Relaxed structures: R-3 MgTiO3(0001) on Fm-3m GeTe(111)

3 cells of MgTiO3(0001) on 4 of GeTe(111), with [01-10] along [01-1]; the film is strained by −3.8% and −3.8% in the plane and +2.9% along its normal. The learned potential PET-MAD placed the film on the substrate, for up to three pairs of terminations. DFT then relaxed up to 6 Å on each side of the interface, with the rest of the substrate held and the rest of the film rigid, and the same atoms of each slab alone.

The interface (28 Ge, 24 Mg, 72 O, 28 Te and 24 Ti atoms), relaxed in r2SCAN+rVV10:
176
Lattice="4.2036 7.2808 0 -8.4071 0 0 0 0 56" pbc="T T F"
Ge -2.088 6.057 6.634
Ge 2.116 6.057 6.634
Te -6.301 1.146 8.024
Te -2.098 1.146 8.024
Te -4.189 4.823 8.005
Te 0.015 4.823 8.005
Ge -4.196 0.042 9.559
Ge 0.008 0.042 9.559
Ge -2.097 3.708 10.076
Ge 2.106 3.708 10.076
Te -4.2 2.41 11.541
Te 0.004 2.41 11.541
Te -2.101 6.015 11.627
Te 2.103 6.015 11.627
Ge -6.305 1.214 13.308
Ge -2.102 1.214 13.308
Ge -4.204 4.854 13.308
Ge 0 4.854 13.308
Te -4.204 0 15.024
Te 0 0 15.024
Te -2.102 3.64 15.024
Te 2.102 3.64 15.024
Ge -4.204 2.427 16.741
Ge 0 2.427 16.741
Ge -2.102 6.067 16.741
Ge 2.102 6.067 16.741
Te -6.305 1.214 18.457
Te -2.102 1.214 18.457
Te -4.204 4.854 18.457
Te 0 4.854 18.457
Ge -4.204 0 20.173
Ge 0 0 20.173
Ge -2.102 3.64 20.173
Ge 2.102 3.64 20.173
Te -4.204 2.427 21.889
Te 0 2.427 21.889
Te -2.102 6.067 21.889
Te 2.102 6.067 21.889
Ge -6.305 1.214 23.605
Ge -2.102 1.214 23.605
Ge -4.204 4.854 23.605
Ge 0 4.854 23.605
Te -4.236 0.049 25.307
Te -2.078 3.63 25.302
Te 2.072 3.648 25.326
Te 4.197 7.272 25.278
Ge 2.087 6.09 26.745
Ge -0.013 2.517 27.113
Ge -2.075 6.189 27.145
Ge -4.28 2.257 27.157
Te -0.009 4.868 28.717
Te -2.222 1.163 28.784
Te -4.291 5.085 28.76
Te -6.253 1.165 28.857
Ge -2.275 3.658 29.689
Ge -6.066 3.593 30.991
Mg -4.607 0.972 31.379
Mg -4.536 6.14 31.481
Mg -0.535 3.619 31.627
O -4.74 2.842 32.21
O 2.359 5.079 32.309
O -6.104 0.266 32.408
O -3.105 0.345 32.4
O -0.483 0.515 32.404
O 1.103 2.834 32.369
O -3.142 5.182 32.427
O -0.462 5.338 32.437
O -1.923 2.677 32.512
Ti -7.432 1.108 33.267
Ti -3.278 3.584 33.255
Ti 0.981 6.074 33.255
Ti -1.82 5.989 33.722
Ti -1.832 1.191 33.773
Ti -6.091 3.586 33.886
O 2.238 6.804 34.645
O -3.156 6.959 34.647
O -0.365 1.862 34.676
O -6.173 1.974 34.69
O -3.212 2.082 34.659
O -4.599 4.273 34.668
O -2.016 4.4 34.662
O 1.019 4.502 34.7
O -0.354 6.684 34.657
Mg -4.644 1.133 35.646
Mg -4.629 6.027 35.635
Mg -0.477 3.59 35.653
Mg -7.456 1.163 36.161
Mg -3.257 3.578 36.155
Mg 0.961 6.015 36.159
O -0.522 0.222 37.123
O -5.908 0.349 37.124
O -3.323 0.475 37.125
O -4.726 2.649 37.123
O -1.704 2.776 37.124
O 0.881 2.902 37.125
O -0.522 5.076 37.123
O 2.5 5.202 37.124
O -3.323 5.329 37.125
Ti -1.848 1.158 37.978
Ti -6.052 3.585 37.978
Ti -1.848 6.012 37.978
Ti -4.652 1.158 38.56
Ti -0.448 3.585 38.56
Ti -4.652 6.012 38.56
O -3.178 1.84 39.414
O -0.595 1.967 39.414
O -5.979 2.094 39.415
O 1.025 4.267 39.414
O -4.798 4.394 39.414
O -1.775 4.52 39.415
O -3.178 6.694 39.414
O -0.595 6.821 39.414
O 2.428 6.947 39.415
Mg -7.454 1.158 40.38
Mg -3.251 3.585 40.38
Mg 0.953 6.012 40.38
Mg -1.849 1.158 40.893
Mg -6.053 3.585 40.893
Mg -1.849 6.012 40.893
O -3.324 0.222 41.858
O -0.303 0.349 41.859
O -6.125 0.475 41.859
O 0.879 2.649 41.858
O -4.506 2.776 41.859
O -1.922 2.902 41.859
O -3.324 5.076 41.858
O -0.303 5.202 41.859
O 2.282 5.329 41.859
Ti -4.651 1.158 42.713
Ti -0.447 3.585 42.713
Ti -4.651 6.012 42.713
Ti -7.454 1.158 43.295
Ti -3.25 3.585 43.295
Ti 0.953 6.012 43.295
O -5.981 1.84 44.149
O -3.397 1.967 44.148
O -0.374 2.094 44.149
O -1.777 4.267 44.149
O 0.806 4.394 44.148
O -4.578 4.52 44.149
O 2.427 6.694 44.149
O -3.397 6.821 44.148
O -0.374 6.947 44.149
Mg -1.85 1.159 45.135
Mg -6.054 3.586 45.135
Mg -1.85 6.013 45.135
Mg -4.652 1.159 45.617
Mg -0.449 3.586 45.617
Mg -4.652 6.013 45.617
O -6.114 0.241 46.613
O -3.127 0.353 46.615
O -0.512 0.456 46.614
O -1.91 2.668 46.613
O 1.077 2.78 46.615
O -4.715 2.883 46.614
O 2.293 5.095 46.613
O -3.127 5.207 46.615
O -0.512 5.31 46.614
Ti -7.454 1.158 47.513
Ti -3.251 3.585 47.513
Ti 0.953 6.012 47.513
Ti -1.85 1.158 47.999
Ti -6.054 3.585 47.999
Ti -1.85 6.012 47.999
O -0.391 1.792 48.886
O -6.233 2.007 48.888
O -3.126 2.106 48.888
O -4.595 4.219 48.886
O -2.03 4.434 48.888
O 1.078 4.533 48.888
O -0.391 6.646 48.886
O 2.174 6.861 48.888
O -3.126 6.96 48.888
Mg -4.651 1.159 49.377
Mg -0.447 3.586 49.377
Mg -4.651 6.012 49.377

The strained slab of R-3 MgTiO3(0001) alone (24 Mg, 72 O and 24 Ti atoms), relaxed in r2SCAN+rVV10:
120
Lattice="4.2036 7.2808 0 -8.4071 0 0 0 0 30.72" pbc="T T F"
Mg -4.674 1.199 6.654
Mg -0.47 3.626 6.654
Mg -4.674 6.053 6.654
O -6.204 0.251 7.103
O -3.088 0.348 7.102
O -0.525 0.571 7.102
O -2 2.678 7.103
O 1.116 2.774 7.103
O -4.729 2.999 7.102
O 2.203 5.105 7.103
O -3.087 5.201 7.102
O -0.526 5.425 7.103
Ti -7.476 1.199 7.994
Ti -3.273 3.626 7.994
Ti 0.931 6.053 7.994
Ti -1.871 1.199 8.477
Ti -6.075 3.626 8.477
Ti -1.871 6.053 8.477
O -0.406 1.904 9.38
O -6.197 2.004 9.38
O -3.215 2.116 9.38
O -4.609 4.331 9.38
O -1.994 4.431 9.38
O 0.989 4.543 9.38
O -0.405 6.758 9.38
O 2.21 6.858 9.38
O -3.215 6.97 9.38
Mg -4.674 1.199 10.379
Mg -0.47 3.626 10.379
Mg -4.674 6.053 10.379
Mg -7.476 1.199 10.87
Mg -3.273 3.626 10.87
Mg 0.931 6.053 10.87
O -0.544 0.264 11.847
O -5.93 0.39 11.848
O -3.345 0.516 11.849
O -4.748 2.691 11.847
O -1.726 2.817 11.848
O 0.858 2.943 11.849
O -0.544 5.117 11.847
O 2.477 5.244 11.848
O -3.345 5.37 11.849
Ti -1.871 1.2 12.702
Ti -6.074 3.626 12.702
Ti -1.871 6.053 12.702
Ti -4.674 1.2 13.284
Ti -0.47 3.627 13.284
Ti -4.674 6.054 13.284
O -3.2 1.882 14.138
O -0.617 2.009 14.138
O -6.001 2.135 14.139
O 1.003 4.309 14.138
O -4.821 4.436 14.138
O -1.798 4.562 14.139
O -3.2 6.736 14.138
O -0.617 6.863 14.138
O 2.406 6.989 14.139
Mg -7.477 1.199 15.104
Mg -3.273 3.626 15.104
Mg 0.93 6.053 15.104
Mg -1.872 1.199 15.617
Mg -6.075 3.626 15.617
Mg -1.872 6.053 15.617
O -3.347 0.264 16.582
O -0.325 0.39 16.583
O -6.148 0.516 16.583
O 0.857 2.691 16.582
O -4.529 2.817 16.583
O -1.944 2.943 16.583
O -3.347 5.117 16.582
O -0.325 5.244 16.583
O 2.26 5.37 16.583
Ti -4.673 1.2 17.436
Ti -0.47 3.626 17.436
Ti -4.673 6.053 17.436
Ti -7.476 1.2 18.019
Ti -3.273 3.627 18.019
Ti 0.931 6.054 18.019
O -6.003 1.882 18.872
O -3.42 2.009 18.872
O -0.397 2.135 18.873
O -1.799 4.309 18.872
O 0.784 4.436 18.872
O -4.6 4.562 18.873
O 2.404 6.736 18.872
O -3.42 6.863 18.872
O -0.397 6.989 18.873
Mg -1.873 1.2 19.859
Mg -6.076 3.627 19.859
Mg -1.872 6.054 19.859
Mg -4.675 1.2 20.341
Mg -0.471 3.627 20.341
Mg -4.675 6.054 20.341
O -6.136 0.283 21.337
O -3.149 0.394 21.339
O -0.534 0.497 21.337
O -1.933 2.71 21.337
O 1.054 2.821 21.339
O -4.738 2.924 21.337
O 2.271 5.136 21.337
O -3.149 5.248 21.339
O -0.534 5.351 21.337
Ti -7.477 1.2 22.237
Ti -3.273 3.627 22.237
Ti 0.931 6.054 22.237
Ti -1.873 1.2 22.723
Ti -6.076 3.627 22.723
Ti -1.872 6.054 22.723
O -0.414 1.833 23.61
O -6.256 2.049 23.612
O -3.148 2.147 23.611
O -4.617 4.26 23.61
O -2.052 4.476 23.612
O 1.056 4.574 23.611
O -0.414 6.687 23.61
O 2.151 6.902 23.612
O -3.148 7.001 23.611
Mg -4.673 1.2 24.101
Mg -0.47 3.627 24.101
Mg -4.673 6.054 24.101
